Relaxed structures: R3m MoS2(0001) on I4/mmm KAgO(101)

12 cells of MoS2(0001) on 2 of KAgO(101), with [2-1-10] along [010]; the film is strained by +2.5% and +1.5% in the plane and −0.7% along its normal. The learned potential PET-MAD placed the film on the substrate, for up to three pairs of terminations. DFT then relaxed up to 6 Å on each side of the interface, with the rest of the substrate held and the rest of the film rigid, and the same atoms of each slab alone.

The interface (32 Ag, 32 K, 48 Mo, 32 O and 96 S atoms), relaxed in r2SCAN+rVV10:
240
Lattice="-6.4357 7.3546 0 -8.4048 -7.3546 0 0 0 56" pbc="T T F"
K -10.1 2.208 6.683
K -2.68 2.208 6.683
O -10.744 -2.945 7.648
O -9.76 4.41 7.648
Ag -10.824 -1.007 8.219
Ag -3.404 -1.007 8.219
K -6.911 -5.977 8.283
Ag -8.868 -3.241 8.35
K -5.926 1.378 8.283
Ag -7.883 4.114 8.35
O -10.837 0.964 8.851
O -3.417 0.964 8.851
O -6.989 -3.535 9.082
O -6.004 3.82 9.082
Ag -8.943 0.684 9.635
Ag -1.523 0.684 9.635
Ag -6.987 -1.585 9.712
Ag -6.003 5.769 9.712
K -4.544 -3.875 9.838
K -3.559 3.48 9.838
O -8.036 -6.992 10.377
O -7.051 0.362 10.377
K -11.973 0.197 11.333
K -4.553 0.197 11.333
K -7.859 -4.532 11.393
K -6.874 2.823 11.393
O -5.388 -4.715 12.317
O -4.404 2.64 12.317
K -7.856 -0.381 12.868
K -0.436 -0.381 12.868
Ag -5.407 -2.789 13.01
Ag -9.918 2.365 13.01
Ag -2.497 2.365 13.01
Ag -4.422 4.565 13.01
O -8.996 -5.225 13.718
O -12.809 -0.869 13.718
O -5.388 -0.869 13.718
O -8.011 2.129 13.718
Ag -8.977 -3.305 14.425
Ag -10.902 -1.105 14.425
Ag -3.482 -1.105 14.425
Ag -7.993 4.05 14.425
K -6.528 -5.713 14.568
K -5.544 1.642 14.568
O -8.996 -1.379 15.119
O -1.576 -1.379 15.119
K -6.528 -1.553 16.083
K -8.841 1.09 16.083
K -1.42 1.09 16.083
K -5.544 5.802 16.083
O -7.357 -6.438 17.047
O -6.373 0.917 17.047
K -9.825 -2.104 17.598
K -2.405 -2.104 17.598
Ag -7.376 -4.512 17.741
Ag -11.887 0.642 17.741
Ag -4.467 0.642 17.741
Ag -6.392 2.842 17.741
O -7.357 -2.592 18.448
O -9.981 0.406 18.448
O -2.56 0.406 18.448
O -6.373 4.763 18.448
Ag -5.451 -2.828 19.156
Ag -9.962 2.327 19.156
Ag -2.542 2.327 19.156
Ag -4.467 4.527 19.156
K -7.513 -0.081 19.298
K -0.092 -0.081 19.298
O -10.963 -3.1 19.837
O -3.544 -3.1 19.841
K -8.486 -3.278 20.796
K -3.382 -0.653 20.841
K -10.785 -0.647 20.814
K -7.5 4.074 20.802
O -8.307 -0.812 21.81
O -7.353 6.517 21.827
K -3.402 3.427 22.3
K -10.775 3.456 22.327
Ag -13.828 -1.108 22.469
Ag -6.391 -1.08 22.486
Ag -8.359 1.132 22.481
Ag -0.989 1.111 22.472
O -9.373 -4.289 23.086
O -11.893 -1.368 23.147
O -8.334 3.078 23.11
O -4.488 -1.354 23.235
Ag -7.51 -4.621 23.815
Ag -11.932 0.564 23.85
Ag -4.509 0.581 23.941
Ag -6.48 2.775 23.878
K -9.416 -1.821 23.988
K -8.448 5.526 24.059
O -5.611 -4.878 24.442
O -4.592 2.504 24.533
K -5.467 -2.587 25.295
K -12.595 -2.543 25.297
S -8.438 -5.282 27.844
S -3.211 1.462 27.849
S -10.577 -2.828 27.856
S -7.412 -2.209 27.858
S -4.208 -1.584 27.889
S -12.731 -0.376 27.857
S -9.55 0.241 27.852
S -6.379 0.851 27.858
S -11.696 2.685 27.851
S -8.526 3.301 27.861
S -5.384 3.895 27.894
S -7.492 6.361 27.859
Mo -8.807 -3.45 29.383
Mo -5.634 -2.833 29.391
Mo -10.954 -0.985 29.387
Mo -7.782 -0.374 29.394
Mo -4.609 0.247 29.4
Mo -1.436 0.85 29.388
Mo -13.104 1.465 29.382
Mo -9.932 2.075 29.389
Mo -6.77 2.673 29.407
Mo -3.583 3.292 29.392
Mo -8.887 5.134 29.406
Mo -5.728 5.752 29.404
S -8.435 -5.279 30.918
S -10.577 -2.826 30.916
S -7.408 -2.22 30.919
S -4.234 -1.6 30.929
S -12.723 -0.369 30.922
S -9.556 0.238 30.922
S -6.383 0.843 30.936
S -3.201 1.466 30.93
S -11.703 2.688 30.923
S -8.535 3.294 30.937
S -5.355 3.909 30.935
S -7.492 6.374 30.931
S -10.198 -4.656 33.98
S -7.024 -4.043 33.98
S -12.343 -2.204 33.98
S -9.169 -1.591 33.98
S -5.995 -0.978 33.98
S -2.821 -0.365 33.98
S -14.488 0.247 33.98
S -11.314 0.86 33.98
S -8.141 1.473 33.98
S -4.967 2.086 33.98
S -10.286 3.925 33.98
S -7.112 4.538 33.98
Mo -8.429 -5.272 35.52
Mo -10.574 -2.82 35.52
Mo -7.4 -2.207 35.52
Mo -4.226 -1.594 35.52
Mo -12.719 -0.368 35.52
Mo -9.545 0.244 35.52
Mo -6.371 0.857 35.52
Mo -3.198 1.47 35.52
Mo -11.69 2.696 35.52
Mo -8.517 3.309 35.52
Mo -5.343 3.922 35.52
Mo -7.488 6.373 35.52
S -10.198 -4.657 37.057
S -7.025 -4.044 37.057
S -12.344 -2.206 37.057
S -9.17 -1.593 37.057
S -5.996 -0.98 37.057
S -2.822 -0.367 37.057
S -14.489 0.246 37.057
S -11.315 0.859 37.057
S -8.141 1.472 37.057
S -4.968 2.084 37.057
S -10.287 3.923 37.057
S -7.113 4.536 37.057
S -8.797 -3.43 40.138
S -5.623 -2.817 40.138
S -10.942 -0.978 40.138
S -7.768 -0.365 40.138
S -4.595 0.248 40.138
S -1.421 0.86 40.138
S -13.087 1.473 40.138
S -9.914 2.086 40.138
S -6.74 2.699 40.138
S -3.566 3.312 40.138
S -8.885 5.151 40.138
S -5.711 5.763 40.138
Mo -10.201 -4.659 41.677
Mo -7.028 -4.046 41.677
Mo -12.347 -2.207 41.677
Mo -9.173 -1.594 41.677
Mo -5.999 -0.981 41.677
Mo -2.825 -0.368 41.677
Mo -14.492 0.244 41.677
Mo -11.318 0.857 41.677
Mo -8.144 1.47 41.677
Mo -4.971 2.083 41.677
Mo -10.29 3.922 41.677
Mo -7.116 4.535 41.677
S -8.798 -3.432 43.215
S -5.624 -2.819 43.215
S -10.943 -0.98 43.215
S -7.769 -0.367 43.215
S -4.595 0.246 43.215
S -1.421 0.859 43.215
S -13.088 1.472 43.215
S -9.914 2.084 43.215
S -6.74 2.697 43.215
S -3.567 3.31 43.215
S -8.886 5.149 43.215
S -5.712 5.762 43.215
S -8.426 -5.267 46.244
S -10.571 -2.816 46.244
S -7.397 -2.203 46.244
S -4.224 -1.59 46.244
S -12.717 -0.364 46.244
S -9.543 0.249 46.244
S -6.369 0.862 46.244
S -3.195 1.475 46.244
S -11.688 2.7 46.244
S -8.514 3.313 46.244
S -5.34 3.926 46.244
S -7.486 6.378 46.244
Mo -8.8 -3.431 47.781
Mo -5.626 -2.818 47.781
Mo -10.945 -0.979 47.781
Mo -7.771 -0.366 47.781
Mo -4.597 0.247 47.781
Mo -1.423 0.86 47.781
Mo -13.09 1.473 47.781
Mo -9.916 2.086 47.781
Mo -6.742 2.698 47.781
Mo -3.568 3.311 47.781
Mo -8.887 5.15 47.781
Mo -5.714 5.763 47.781
S -8.425 -5.268 49.319
S -10.571 -2.817 49.319
S -7.397 -2.204 49.319
S -4.223 -1.591 49.319
S -12.716 -0.365 49.319
S -9.542 0.248 49.319
S -6.368 0.861 49.319
S -3.195 1.474 49.319
S -11.687 2.699 49.319
S -8.514 3.312 49.319
S -5.34 3.925 49.319
S -7.485 6.377 49.319

The strained slab of R3m MoS2(0001) alone (48 Mo and 96 S atoms), relaxed in r2SCAN+rVV10:
144
Lattice="-6.4357 7.3546 0 -8.4048 -7.3546 0 0 0 34.56" pbc="T T F"
S -8.431 -5.278 6.553
S -10.576 -2.826 6.553
S -7.402 -2.214 6.553
S -4.228 -1.601 6.553
S -12.721 -0.375 6.553
S -9.547 0.238 6.553
S -6.373 0.851 6.553
S -3.2 1.464 6.553
S -11.693 2.69 6.553
S -8.519 3.303 6.553
S -5.345 3.915 6.553
S -7.49 6.367 6.553
Mo -8.805 -3.441 8.087
Mo -5.631 -2.828 8.087
Mo -10.95 -0.99 8.087
Mo -7.776 -0.377 8.087
Mo -4.602 0.236 8.087
Mo -1.429 0.849 8.087
Mo -13.095 1.462 8.087
Mo -9.922 2.075 8.087
Mo -6.748 2.688 8.087
Mo -3.574 3.3 8.087
Mo -8.893 5.139 8.087
Mo -5.719 5.752 8.087
S -8.43 -5.278 9.62
S -10.576 -2.827 9.62
S -7.402 -2.214 9.62
S -4.228 -1.601 9.62
S -12.721 -0.375 9.62
S -9.547 0.238 9.621
S -6.373 0.851 9.62
S -3.199 1.463 9.62
S -11.692 2.689 9.62
S -8.518 3.302 9.62
S -5.345 3.915 9.62
S -7.49 6.367 9.62
S -10.201 -4.66 12.665
S -7.028 -4.047 12.665
S -12.347 -2.209 12.665
S -9.173 -1.596 12.665
S -5.999 -0.983 12.665
S -2.825 -0.37 12.665
S -14.492 0.243 12.665
S -11.318 0.856 12.665
S -8.144 1.469 12.665
S -4.971 2.082 12.665
S -10.29 3.92 12.665
S -7.116 4.533 12.665
Mo -8.432 -5.276 14.204
Mo -10.577 -2.824 14.204
Mo -7.404 -2.212 14.204
Mo -4.23 -1.599 14.204
Mo -12.723 -0.373 14.204
Mo -9.549 0.24 14.204
Mo -6.375 0.853 14.204
Mo -3.201 1.466 14.204
Mo -11.694 2.692 14.204
Mo -8.52 3.304 14.204
Mo -5.346 3.917 14.204
Mo -7.492 6.369 14.204
S -10.202 -4.662 15.742
S -7.028 -4.049 15.742
S -12.347 -2.21 15.742
S -9.174 -1.597 15.742
S -6 -0.984 15.742
S -2.826 -0.371 15.742
S -14.493 0.241 15.742
S -11.319 0.854 15.742
S -8.145 1.467 15.742
S -4.971 2.08 15.742
S -10.29 3.919 15.742
S -7.116 4.532 15.742
S -8.801 -3.434 18.823
S -5.627 -2.821 18.823
S -10.946 -0.983 18.823
S -7.772 -0.37 18.823
S -4.598 0.243 18.823
S -1.424 0.856 18.823
S -13.091 1.469 18.823
S -9.917 2.082 18.823
S -6.744 2.695 18.823
S -3.57 3.307 18.823
S -8.889 5.146 18.823
S -5.715 5.759 18.823
Mo -10.205 -4.663 20.362
Mo -7.031 -4.05 20.362
Mo -12.35 -2.212 20.362
Mo -9.177 -1.599 20.362
Mo -6.003 -0.986 20.362
Mo -2.829 -0.373 20.362
Mo -14.496 0.24 20.362
Mo -11.322 0.853 20.362
Mo -8.148 1.466 20.362
Mo -4.974 2.079 20.362
Mo -10.293 3.917 20.362
Mo -7.119 4.53 20.362
S -8.801 -3.436 21.9
S -5.628 -2.823 21.9
S -10.947 -0.984 21.9
S -7.773 -0.372 21.9
S -4.599 0.241 21.9
S -1.425 0.854 21.9
S -13.092 1.467 21.9
S -9.918 2.08 21.9
S -6.744 2.693 21.9
S -3.57 3.306 21.9
S -8.889 5.144 21.9
S -5.716 5.757 21.9
S -8.43 -5.272 24.929
S -10.575 -2.82 24.929
S -7.401 -2.207 24.929
S -4.227 -1.594 24.929
S -12.72 -0.368 24.929
S -9.546 0.244 24.929
S -6.373 0.857 24.929
S -3.199 1.47 24.929
S -11.692 2.696 24.929
S -8.518 3.309 24.929
S -5.344 3.922 24.929
S -7.489 6.373 24.929
Mo -8.803 -3.435 26.466
Mo -5.629 -2.822 26.466
Mo -10.948 -0.983 26.466
Mo -7.775 -0.37 26.466
Mo -4.601 0.242 26.466
Mo -1.427 0.855 26.466
Mo -13.094 1.468 26.466
Mo -9.92 2.081 26.466
Mo -6.746 2.694 26.466
Mo -3.572 3.307 26.466
Mo -8.891 5.146 26.466
Mo -5.717 5.758 26.466
S -8.429 -5.272 28.004
S -10.574 -2.821 28.004
S -7.401 -2.208 28.004
S -4.227 -1.595 28.004
S -12.72 -0.369 28.004
S -9.546 0.243 28.004
S -6.372 0.856 28.004
S -3.198 1.469 28.004
S -11.691 2.695 28.004
S -8.517 3.308 28.004
S -5.343 3.921 28.004
S -7.489 6.372 28.004
